Relaxed structures from a DFT study of the step Hf(NMe2)4 → Hf(NMe2)3* + NMe2* on bare Ru(0001)

They can include metastable forms, forms that only their symmetry keeps from distorting, and reference structures, such as a clean host or a free molecule. Many lattices were held, and may come from another functional. Learned potentials proposed many of the starting structures, and made any amorphous part.

A slab (8 C, 24 H, 1 Hf, 4 N and 64 Ru atoms), relaxed in r2SCAN+rVV10 with the first 32 atoms held:
101
Lattice="10.788 0 0 -5.394 9.3427 0 0 0 22" pbc="T T F"
Ru 0 1.557 4.75
Ru 2.697 1.557 4.75
Ru 5.394 1.557 4.75
Ru 8.091 1.557 4.75
Ru -1.348 3.893 4.75
Ru 1.348 3.893 4.75
Ru 4.045 3.893 4.75
Ru 6.743 3.893 4.75
Ru -2.697 6.228 4.75
Ru 0 6.228 4.75
Ru 2.697 6.228 4.75
Ru 5.394 6.228 4.75
Ru -4.045 8.564 4.75
Ru -1.348 8.564 4.75
Ru 1.348 8.564 4.75
Ru 4.045 8.564 4.75
Ru 1.348 0.779 6.876
Ru 4.045 0.779 6.876
Ru 6.743 0.779 6.876
Ru 9.44 0.779 6.876
Ru 0 3.114 6.876
Ru 2.697 3.114 6.876
Ru 5.394 3.114 6.876
Ru 8.091 3.114 6.876
Ru -1.348 5.45 6.876
Ru 1.348 5.45 6.876
Ru 4.045 5.45 6.876
Ru 6.743 5.45 6.876
Ru -2.697 7.786 6.876
Ru 0 7.786 6.876
Ru 2.697 7.786 6.876
Ru 5.394 7.786 6.876
Ru 2.701 1.541 8.995
Ru -0.003 1.558 8.975
Ru 5.401 1.554 8.992
Ru 8.102 1.556 8.996
Ru -1.345 3.892 9.024
Ru 1.342 3.904 8.981
Ru 4.062 3.892 8.996
Ru 6.762 3.891 9.004
Ru -2.686 6.218 9
Ru 0.01 6.2 9.023
Ru 2.708 6.218 8.981
Ru 5.411 6.215 8.995
Ru -4.042 8.561 8.999
Ru -1.339 8.559 8.996
Ru 1.343 8.56 9.007
Ru 4.06 8.554 8.993
Ru 1.33 0.782 11.048
Ru 4.049 0.768 11.046
Ru 6.709 0.762 11.027
Ru 9.476 0.777 11.031
Ru 2.685 3.058 11.023
Ru 5.383 3.103 11.029
Ru 6.724 5.454 11.038
Ru -2.712 7.817 11.031
Ru -0.002 7.809 11.037
Ru 2.708 7.822 11.018
Ru 5.42 7.795 11.028
Ru 0.038 3.086 11.074
Ru 1.44 5.447 11.133
Ru 4.022 5.444 11.089
Ru 8.013 3.042 11.188
Ru -1.366 5.545 11.168
N 2.84 5.503 12.85
H 2.723 7.643 13.109
H 2.844 3.4 13.245
N 7.843 2.73 13.409
Hf -1.057 3.713 13.362
N -1.433 5.809 13.419
H 7.16 0.713 13.494
H 8.929 0.9 13.537
H 7.252 6.072 13.52
H -0.111 7.479 13.53
H -2.6 7.564 13.633
H 5.748 2.68 13.681
H 6.453 4.301 13.702
C 3.011 6.716 13.652
C 2.944 4.367 13.766
H 0.643 5.896 13.758
C 7.984 1.348 13.879
C -2.616 6.497 13.928
C 6.623 3.269 14.01
C -0.257 6.475 13.979
H 4.055 6.837 13.971
H 1.022 1.356 14.102
H 3.919 4.366 14.275
H 2.145 4.4 14.522
H 2.372 6.696 14.548
H 7.96 1.314 14.98
N -0.014 2.963 14.96
H -2.651 6.454 15.03
C 0.881 1.835 15.077
H 6.672 3.216 15.111
H -0.359 6.605 15.068
H 1.876 2.139 15.448
H 0.491 1.081 15.781
H -0.926 4.467 16.126
C -0.204 3.642 16.225
H 0.734 4.077 16.612
H -0.594 2.964 17.002

A slab (8 C, 24 H, 1 Hf, 4 N and 64 Ru atoms), relaxed in rev-vdW-DF2 with the first 32 atoms held:
101
Lattice="10.788 0 0 -5.394 9.3427 0 0 0 22" pbc="T T F"
Ru 0 1.557 4.75
Ru 2.697 1.557 4.75
Ru 5.394 1.557 4.75
Ru 8.091 1.557 4.75
Ru -1.348 3.893 4.75
Ru 1.348 3.893 4.75
Ru 4.045 3.893 4.75
Ru 6.743 3.893 4.75
Ru -2.697 6.228 4.75
Ru 0 6.228 4.75
Ru 2.697 6.228 4.75
Ru 5.394 6.228 4.75
Ru -4.045 8.564 4.75
Ru -1.348 8.564 4.75
Ru 1.348 8.564 4.75
Ru 4.045 8.564 4.75
Ru 1.348 0.779 6.876
Ru 4.045 0.779 6.876
Ru 6.743 0.779 6.876
Ru 9.44 0.779 6.876
Ru 0 3.114 6.876
Ru 2.697 3.114 6.876
Ru 5.394 3.114 6.876
Ru 8.091 3.114 6.876
Ru -1.348 5.45 6.876
Ru 1.348 5.45 6.876
Ru 4.045 5.45 6.876
Ru 6.743 5.45 6.876
Ru -2.697 7.786 6.876
Ru 0 7.786 6.876
Ru 2.697 7.786 6.876
Ru 5.394 7.786 6.876
Ru 2.7 1.544 9
Ru -0.004 1.56 8.982
Ru 5.4 1.556 8.996
Ru 8.102 1.558 9.003
Ru -1.346 3.893 9.031
Ru 1.341 3.905 8.99
Ru 4.061 3.892 9.001
Ru 6.761 3.892 9.01
Ru -2.687 6.218 9.007
Ru 0.01 6.202 9.03
Ru 2.705 6.218 8.987
Ru 5.411 6.216 9.001
Ru -4.043 8.562 9.003
Ru -1.339 8.559 8.999
Ru 1.343 8.559 9.01
Ru 4.059 8.555 8.997
Ru 6.709 0.762 11.041
Ru 9.473 0.776 11.047
Ru 2.687 3.058 11.038
Ru 5.382 3.104 11.042
Ru -2.711 7.819 11.044
Ru 2.705 7.826 11.031
Ru 5.418 7.795 11.044
Ru 1.333 0.783 11.062
Ru 4.048 0.771 11.062
Ru 0.036 3.09 11.091
Ru 4.026 5.446 11.102
Ru 6.725 5.45 11.055
Ru 0 7.809 11.052
Ru 8.015 3.044 11.211
Ru -1.365 5.544 11.186
Ru 1.437 5.45 11.156
N 2.856 5.5 12.871
H 2.758 7.65 13.129
H 2.868 3.383 13.249
N 7.843 2.715 13.436
Hf -1.057 3.715 13.391
N -1.436 5.819 13.44
H 7.151 0.691 13.521
H 7.235 6.064 13.538
H -0.124 7.51 13.55
H 8.933 0.876 13.556
H -2.622 7.576 13.644
H 5.739 2.664 13.713
H 6.449 4.297 13.733
C 3.034 6.713 13.68
C 2.956 4.355 13.784
H 0.649 5.92 13.779
C 7.984 1.328 13.908
C -2.629 6.503 13.947
C 6.621 3.259 14.042
C -0.261 6.497 14.004
H 4.087 6.825 14.005
H 1.004 1.331 14.081
H 3.933 4.356 14.307
H 2.143 4.379 14.537
H 2.387 6.696 14.582
H 7.964 1.296 15.018
N -0.008 2.941 14.989
C 0.867 1.789 15.076
H -2.663 6.465 15.058
H -0.367 6.626 15.102
H 6.676 3.203 15.152
H 1.874 2.064 15.463
H 0.456 1.015 15.762
H -0.892 4.444 16.196
C -0.187 3.592 16.275
H 0.768 3.995 16.68
H -0.6 2.898 17.038

A slab (8 C, 24 H, 1 Hf, 4 N and 64 Ru atoms), relaxed in PBEsol with the first 32 atoms held:
101
Lattice="10.788 0 0 -5.394 9.3427 0 0 0 22" pbc="T T F"
Ru 0 1.557 4.75
Ru 2.697 1.557 4.75
Ru 5.394 1.557 4.75
Ru 8.091 1.557 4.75
Ru -1.348 3.893 4.75
Ru 1.348 3.893 4.75
Ru 4.045 3.893 4.75
Ru 6.743 3.893 4.75
Ru -2.697 6.228 4.75
Ru 0 6.228 4.75
Ru 2.697 6.228 4.75
Ru 5.394 6.228 4.75
Ru -4.045 8.564 4.75
Ru -1.348 8.564 4.75
Ru 1.348 8.564 4.75
Ru 4.045 8.564 4.75
Ru 1.348 0.779 6.876
Ru 4.045 0.779 6.876
Ru 6.743 0.779 6.876
Ru 9.44 0.779 6.876
Ru 0 3.114 6.876
Ru 2.697 3.114 6.876
Ru 5.394 3.114 6.876
Ru 8.091 3.114 6.876
Ru -1.348 5.45 6.876
Ru 1.348 5.45 6.876
Ru 4.045 5.45 6.876
Ru 6.743 5.45 6.876
Ru -2.697 7.786 6.876
Ru 0 7.786 6.876
Ru 2.697 7.786 6.876
Ru 5.394 7.786 6.876
Ru 2.701 1.542 8.977
Ru -0.004 1.56 8.96
Ru 5.401 1.554 8.974
Ru 8.102 1.556 8.979
Ru -1.345 3.892 9.002
Ru 1.34 3.902 8.966
Ru 4.061 3.891 8.976
Ru 6.76 3.893 8.985
Ru -2.688 6.218 8.981
Ru 0.01 6.203 9.001
Ru 2.706 6.219 8.959
Ru 5.411 6.216 8.974
Ru -4.043 8.562 8.978
Ru -1.339 8.559 8.977
Ru 1.343 8.559 8.987
Ru 4.06 8.555 8.975
Ru 1.331 0.782 11.012
Ru 4.047 0.769 11.01
Ru 6.709 0.764 10.998
Ru 9.479 0.775 11.002
Ru 0.036 3.086 11.044
Ru 2.686 3.059 10.993
Ru 5.385 3.101 10.997
Ru 4.017 5.444 11.043
Ru 6.724 5.452 11.005
Ru -2.711 7.818 10.999
Ru -0.003 7.811 11.006
Ru 2.711 7.819 10.988
Ru 5.416 7.795 10.991
Ru 8.014 3.049 11.141
Ru 1.441 5.445 11.09
Ru -1.365 5.545 11.12
N 2.827 5.485 12.776
H 2.702 7.638 13.026
H 2.847 3.364 13.132
H 7.106 0.725 13.296
N 7.826 2.738 13.317
Hf -1.075 3.73 13.316
N -1.439 5.833 13.32
H 8.893 0.891 13.417
H 7.237 6.088 13.416
H -0.1 7.5 13.365
H -2.611 7.605 13.388
H 5.713 2.752 13.464
C 2.985 6.693 13.577
C 7.932 1.349 13.745
C 2.911 4.343 13.676
H 6.485 4.351 13.666
H 0.642 5.905 13.674
C -2.615 6.551 13.78
C 6.603 3.281 13.896
C -0.267 6.504 13.866
H 4.031 6.818 13.918
H 0.915 1.347 14.096
H 3.876 4.342 14.224
H 2.071 4.343 14.406
H 2.32 6.677 14.469
H 7.854 1.272 14.852
H -2.636 6.614 14.892
N -0.064 3.002 14.951
H 6.586 3.126 14.998
H -0.386 6.691 14.956
C 0.798 1.853 15.073
H 1.816 2.138 15.427
H 0.399 1.115 15.805
H -0.892 4.575 16.101
C -0.208 3.707 16.203
H 0.764 4.1 16.581
H -0.627 3.055 17.003
